Relaxed structures from a DFT study of these cases:
- (cyclopentadienyl)tris(dimethylamido)hafnium adsorbed on a full inhibitor layer of butyl(dimethylamino)dimethylsilane (bound by SiMe2(nBu)(NMe2) + H* → SiC6H15* + C2H7N; 2.5 per nm²) on amorphous HfO2 with 6.7 OH per nm²
- the reaction O-[C6H15Si]* + HfCp(NMe2)3 → O-Hf(C5H5)(NMe2)2* + [C6H15Si]NMe2 (HfCp(NMe2)3 = (cyclopentadienyl)tris(dimethylamido)hafnium) at a full inhibitor layer of butyl(dimethylamino)dimethylsilane (bound by SiMe2(nBu)(NMe2) + H* → SiC6H15* + C2H7N; 2.5 per nm²) on amorphous HfO2 with 6.7 OH per nm²
- the reaction O-H* + HfCp(NMe2)3 → O-Hf(C5H5)(NMe2)2* + HNMe2 (HfCp(NMe2)3 = (cyclopentadienyl)tris(dimethylamido)hafnium) at a full inhibitor layer of butyl(dimethylamino)dimethylsilane (bound by SiMe2(nBu)(NMe2) + H* → SiC6H15* + C2H7N; 2.5 per nm²) on amorphous HfO2 with 6.7 OH per nm²
- (cyclopentadienyl)tris(dimethylamido)hafnium adsorbed on a full inhibitor layer of butyl(dimethylamino)dimethylsilane (bound by SiMe2(nBu)(NMe2) + H* → SiC6H15* + C2H7N; 2.5 per nm²), less one molecule per cell, on amorphous HfO2 with 6.7 OH per nm²
- the reaction O-H* + HfCp(NMe2)3 → O-Hf(C5H5)(NMe2)2* + HNMe2 (HfCp(NMe2)3 = (cyclopentadienyl)tris(dimethylamido)hafnium) at a full inhibitor layer of butyl(dimethylamino)dimethylsilane (bound by SiMe2(nBu)(NMe2) + H* → SiC6H15* + C2H7N; 2.5 per nm²), less one molecule per cell, on amorphous HfO2 with 6.7 OH per nm²
- the reaction O-[C6H15Si]* + HfCp(NMe2)3 → O-Hf(C5H5)(NMe2)2* + [C6H15Si]NMe2 (HfCp(NMe2)3 = (cyclopentadienyl)tris(dimethylamido)hafnium) at a full inhibitor layer of butyl(dimethylamino)dimethylsilane (bound by SiMe2(nBu)(NMe2) + H* → SiC6H15* + C2H7N; 2.5 per nm²), less one molecule per cell, on amorphous HfO2 with 6.7 OH per nm²

They can include metastable forms and reference structures, such as a clean host or a free molecule. Learned potentials proposed many of the starting structures, and made any amorphous part.

A slab (C21H58Hf29N2O63Si2), relaxed in r2SCAN+rVV10 with the first 49 atoms held:
175
Lattice="11.0452 0 0 -0.3012 10.8186 0 0 0 32.5" pbc="T T F"
H 3.936 6.808 6
O 4.147 7.473 6.655
H 0.503 1.544 7.021
H 2.618 3.776 7.005
O 1.034 0.885 7.479
O 1.971 3.436 7.627
H 6.892 8.544 7.691
O 1.544 9.102 7.869
O 9.528 8.735 8.066
Hf 3.057 7.979 8.209
H 4.377 10.627 8.22
O 2.018 6.307 8.3
O 4.565 9.685 8.312
O 6.901 8.257 8.61
Hf -0.088 9.996 8.559
O 10.165 4.413 8.75
Hf 2.333 1.742 8.914
O 4.261 1.958 8.916
Hf 1.026 4.792 8.981
H 6.879 6.044 8.958
O 9.872 0.572 9.287
O 6.962 5.309 9.578
O 7.571 2.533 9.751
Hf 8.725 8.243 9.782
O 1.72 0.124 9.932
Hf 5.617 9.168 10.042
O 1.548 3.061 10.13
Hf 8.717 4.309 10.109
O 3.958 7.954 10.117
Hf 5.618 2.347 10.356
O 9.403 6.454 10.389
O 10.53 9.066 10.431
O 5.564 0.263 10.567
Hf 8.797 1.012 10.78
O 7.66 9.826 10.836
O 0.983 5.385 10.872
O 5.046 4.194 10.951
O 6.887 7.56 10.973
O 9.74 2.813 11.216
Hf 6.206 5.764 11.69
O 1.466 8.172 11.661
Hf 0.733 10.249 11.7
Hf -0.152 6.857 11.828
Hf 0.517 3.438 11.92
O 7.726 4.499 11.956
O 4.279 2.079 12.061
O 6.846 1.814 12.203
Hf 3.387 7.977 12.179
O 5.192 9.052 12.168
O 9.969 0.179 12.262
O 0.995 1.497 12.354
O 4.175 6.127 12.358
Hf 5.154 0.302 12.641
O 10.288 5.038 12.603
O 2.782 10.194 12.561
Hf 7.381 8.698 12.745
Hf 4.035 3.944 12.828
O 9.415 8.106 12.8
O 2.058 4.031 13.163
O 6.762 6.897 13.465
O 6.701 10.466 13.489
Hf 7.465 3.157 13.586
O 5.799 4.336 13.629
O 0.449 9.914 13.733
O 0.412 6.859 13.91
Hf 10.777 1.074 13.995
O -0.048 3.156 14.235
O 3.012 8.113 14.238
O 8.847 1.758 14.283
O 4.462 0.051 14.548
Hf 10.263 5.144 14.59
O 3.843 2.739 14.722
Hf 10.155 8.62 14.741
O 8.303 4.719 14.826
Hf 2.244 10.099 14.769
O 7.931 8.767 14.851
O 6.5 1.882 14.999
H 5.72 5.024 14.966
O 1.552 1.223 15.08
Hf 1.894 3.336 15.121
Hf 7.872 0.17 15.152
O 3.222 5.176 15.191
Hf 1.94 6.807 15.348
Hf 7.496 6.704 15.377
O 9.604 10.535 15.384
O 9.525 6.847 15.605
Hf 4.787 1.479 15.945
O 0.783 5.025 15.855
O 5.837 5.504 15.867
O 0.99 8.624 15.861
O 6.444 0.027 16.691
O 3.338 0.022 16.76
H 8.157 2.339 16.826
Hf 4.232 4.931 16.985
O 2.803 3.328 17.122
O 3.083 6.751 17.115
H 5.945 9.972 17.052
O 5.384 3.11 17.226
H 6.333 3.265 17.155
H 7.982 4.809 17.233
O 7.117 7.479 17.182
H 0.367 0.31 17.411
H 10.085 3.633 17.684
H 9.961 8.948 17.741
H 9.195 1.341 17.864
C 8.51 2.195 17.855
H 3.037 7.297 17.904
H 2.456 3.217 18.026
H 0.916 1.847 18.077
H 9.966 6.11 18.135
C 0.937 0.766 18.225
H 1.432 8.531 18.217
Si 2.644 0.009 18.27
C 9.21 3.461 18.322
C 8.331 4.708 18.268
H 8.643 9.964 18.341
H 7.649 1.938 18.475
Si 8.024 7.561 18.537
C 9.185 9.026 18.507
H 0.583 4.386 18.599
C 9.042 5.988 18.713
H 4.81 0.984 18.858
H 7.428 4.561 18.869
O 4.408 5.267 18.947
H 1.763 5.639 18.897
C 2.076 9.09 18.897
H 3.028 8.574 19.058
H 0.411 0.547 19.159
H 9.594 3.324 19.338
C 3.88 0.849 19.427
C 1.149 4.882 19.393
H 9.701 9.119 19.469
H 5.963 3.289 19.625
H 3.553 1.864 19.68
H 9.345 5.886 19.763
H 6.291 8.655 19.926
H 1.588 9.143 19.873
H 0.422 5.408 20.028
H 6.214 6.891 20.048
C 6.893 7.744 20.006
N 1.961 3.951 20.16
H 0.523 2.409 20.39
H 4.081 9.855 20.517
C 4.226 0.098 20.723
C 6.154 3.073 20.676
Hf 3.745 4.844 20.716
H 4.292 7.874 20.721
H 6.396 2.004 20.753
H 1.69 7.213 20.902
H 7.45 7.797 20.946
C 1.114 3.116 20.986
H 7.055 3.627 20.991
H 5.183 0.46 21.114
C 3.852 7.207 21.441
N 4.995 3.414 21.488
C 2.485 6.855 21.537
H 1.9 10.763 21.47
H 0.398 3.721 21.567
H 1.708 2.534 21.69
C 3.192 0.248 21.831
H 3.117 1.313 22.064
C 4.557 6.508 22.447
C 2.346 5.942 22.608
H 5.621 6.558 22.628
C 5.193 2.961 22.848
H 5.516 1.911 22.863
H 1.424 5.477 22.926
H 3.277 9.224 22.918
C 3.244 10.299 23.097
C 3.619 5.736 23.172
H 4.272 3.02 23.428
H 5.968 3.544 23.374
H 4.225 10.601 23.471
H 2.516 10.485 23.89
H 3.845 5.095 24.009
